Relaxed surfaces of Sn3GeO8 (Immm)

Miller indices refer to the conventional cell with roughly a = 6.3 Å, b = 6.7 Å, c = 6.7 Å. A slab's termination, or an adsorbate's site, needn't be the most stable one. Unless it was free, the lattice is the bulk crystal's, which may come from another functional.

A (001) slab (4 Ge, 32 O and 12 Sn atoms), relaxed in r2SCAN:
48
Lattice="6.2385 0 0 0 6.609 0 0 0 26.7047" pbc="T T F"
O 1.707 0 7.045
O 4.531 0 7.045
Sn 0 0 8.099
Ge 3.119 0 8.156
O 0 2.068 8.154
O 0 4.541 8.154
O 3.119 2.02 8.304
O 3.119 4.589 8.304
Sn 1.561 3.305 8.548
Sn 4.678 3.305 8.548
O 1.611 0 9.543
O 4.627 0 9.543
O 1.439 3.305 10.538
O 4.799 3.305 10.538
Sn 1.558 0 11.57
Sn 4.681 0 11.57
O 3.119 1.315 11.642
O 3.119 5.294 11.642
O 0 1.355 11.732
O 0 5.254 11.732
Ge 0 3.305 11.817
Sn 3.119 3.305 11.837
O 1.444 3.305 13.026
O 4.795 3.305 13.026
O 1.676 0 13.679
O 4.563 0 13.679
Sn 0 0 14.867
Ge 3.119 0 14.888
O 3.119 1.95 14.972
O 3.119 4.659 14.972
O 0 1.99 15.063
Sn 1.561 3.305 15.135
Sn 4.677 3.305 15.135
O 0 4.619 15.063
O 1.68 0 16.166
O 4.558 0 16.166
O 1.508 3.305 17.162
O 4.73 3.305 17.162
Sn 1.559 0 18.157
Sn 4.68 0 18.157
O 0 1.284 18.401
O 0 5.325 18.401
Ge 0 3.305 18.549
O 3.119 1.236 18.551
Sn 3.119 3.305 18.606
O 3.119 5.373 18.551
O 1.412 3.305 19.66
O 4.826 3.305 19.66

A (010) slab (4 Ge, 32 O and 12 Sn atoms), relaxed in r2SCAN:
48
Lattice="6.2385 0 0 0 6.627 0 0 0 26.8748" pbc="T T F"
O 3.119 3.313 7.026
O 0 3.313 7.109
Sn 1.589 3.313 8.256
Sn 4.65 3.313 8.256
O 1.682 1.192 8.378
O 4.557 1.192 8.378
O 1.682 5.435 8.378
O 4.557 5.435 8.378
Sn 0 0 8.58
Ge 3.119 0 8.705
O 3.119 3.313 9.683
O 0 3.313 9.762
O 0 0 10.548
O 3.119 0 10.516
Ge 0 3.313 11.631
Sn 3.119 3.313 11.666
O 1.456 2.06 11.756
O 4.783 2.06 11.756
O 1.456 4.567 11.756
O 4.783 4.567 11.756
Sn 1.547 0 11.899
Sn 4.691 0 11.899
O 0 0 13.181
O 3.119 0 13.184
O 0 3.313 13.691
O 3.119 3.313 13.694
Sn 1.572 3.313 14.976
Sn 4.666 3.313 14.976
O 1.663 1.253 15.119
O 4.575 1.253 15.119
O 1.663 5.374 15.119
O 4.575 5.374 15.119
Sn 0 0 15.208
Ge 3.119 0 15.244
O 3.119 3.313 16.327
O 0 3.313 16.359
O 3.119 0 17.113
O 0 0 17.192
Ge 0 3.313 18.17
Sn 3.119 3.313 18.295
O 1.437 2.122 18.497
O 4.801 2.122 18.497
O 1.437 4.505 18.497
O 4.801 4.505 18.497
Sn 1.53 0 18.619
Sn 4.708 0 18.619
O 0 0 19.849
O 3.119 0 19.766

A (011) slab (3 Ge, 24 O and 9 Sn atoms), relaxed in r2SCAN with the first 12 atoms held:
36
Lattice="5.6239 0 0 -2.1638 5.191 0 0 0 27.8054" pbc="T T F"
O 1.636 0.915 11.82
O 3.245 3.329 11.82
Sn 5.603 0.014 12.697
Ge 1.709 2.61 12.697
O 0.173 1.89 13.574
O 1.782 4.304 13.574
O 2.863 1.84 14.087
O -1.009 4.421 14.114
Sn 2.783 0.014 15.037
Sn 4.518 2.616 15.037
O 4.438 0.79 15.986
O 0.523 3.4 15.959
O 1.32 0.806 7.035
O 3.224 3.662 7.035
Sn 1.77 2.569 7.93
Ge -2.082 5.137 8.063
O -0.027 1.796 8.813
O 1.792 4.525 8.813
O 2.848 1.85 9.451
O -1.071 4.463 9.456
Sn 2.801 0.019 10.355
Sn 4.521 2.598 10.355
O 4.442 0.788 11.26
O 0.542 3.388 11.314
O 1.517 0.747 16.513
O 3.355 3.504 16.513
Ge 5.6 0.016 17.385
Sn 1.689 2.623 17.384
O -0.011 1.736 18.221
O 1.853 4.533 18.221
O -1.12 4.495 18.791
O 2.715 1.939 18.964
Sn 2.828 0.005 19.73
Sn 4.544 2.579 19.73
O 4.177 0.964 20.825
O 0.3 3.549 20.755

A (031) slab (5 Ge, 40 O and 15 Sn atoms), relaxed in r2SCAN with the first 24 atoms held:
60
Lattice="6.2385 0 0 -3.1193 10.4753 0 0 0 25.3514" pbc="T T F"
Sn 1.564 5.229 10.668
Sn 4.675 5.229 10.668
O 1.669 3.264 11.321
O 4.57 3.264 11.321
O 0 9.005 11.521
O 3.119 8.993 11.486
Sn 0 2.085 11.713
Ge 3.119 2.085 11.713
O 3.119 5.64 11.904
O 0 5.652 11.94
O 1.669 0.906 12.105
O 4.57 0.906 12.105
Sn -1.556 9.416 12.758
Sn 1.556 9.416 12.758
O -1.451 7.45 13.412
O 1.451 7.45 13.412
O 0 2.716 13.612
O 3.119 2.704 13.576
Ge 0 6.272 13.803
Sn 3.119 6.272 13.803
O 0 9.827 13.995
O 3.119 9.839 14.03
O -1.451 5.093 14.195
O 1.451 5.093 14.195
O -1.404 5.382 6.958
O 1.404 5.382 6.958
O 0 0.647 7.29
O 3.119 0.497 7.43
Sn 3.119 4.399 7.461
Ge 0 4.378 7.586
O 1.476 3.091 7.797
O 4.763 3.091 7.797
Sn 1.537 1.11 8.43
Sn 4.701 1.11 8.43
O -1.716 9.45 9.102
O 1.716 9.45 9.102
O 0 4.878 9.397
O 3.119 4.889 9.413
Sn 0 8.473 9.592
Ge 3.119 8.429 9.75
O 0 1.427 9.823
O 3.119 1.447 9.897
O -1.655 7.19 9.923
O 1.655 7.19 9.923
Sn 1.538 3.175 14.939
Sn 4.701 3.175 14.939
O 0 6.918 15.644
O 1.42 1.097 15.681
O 4.819 1.097 15.681
O 3.119 6.93 15.698
Ge 3.119 10.378 15.772
Sn 0 10.453 15.874
O 3.119 3.412 16.114
O 0 3.529 16.143
O -1.68 9.31 16.497
O 1.68 9.31 16.497
Sn -1.566 7.281 17.02
Sn 1.566 7.281 17.02
O 3.119 7.149 18.243
O 0 7.382 18.213
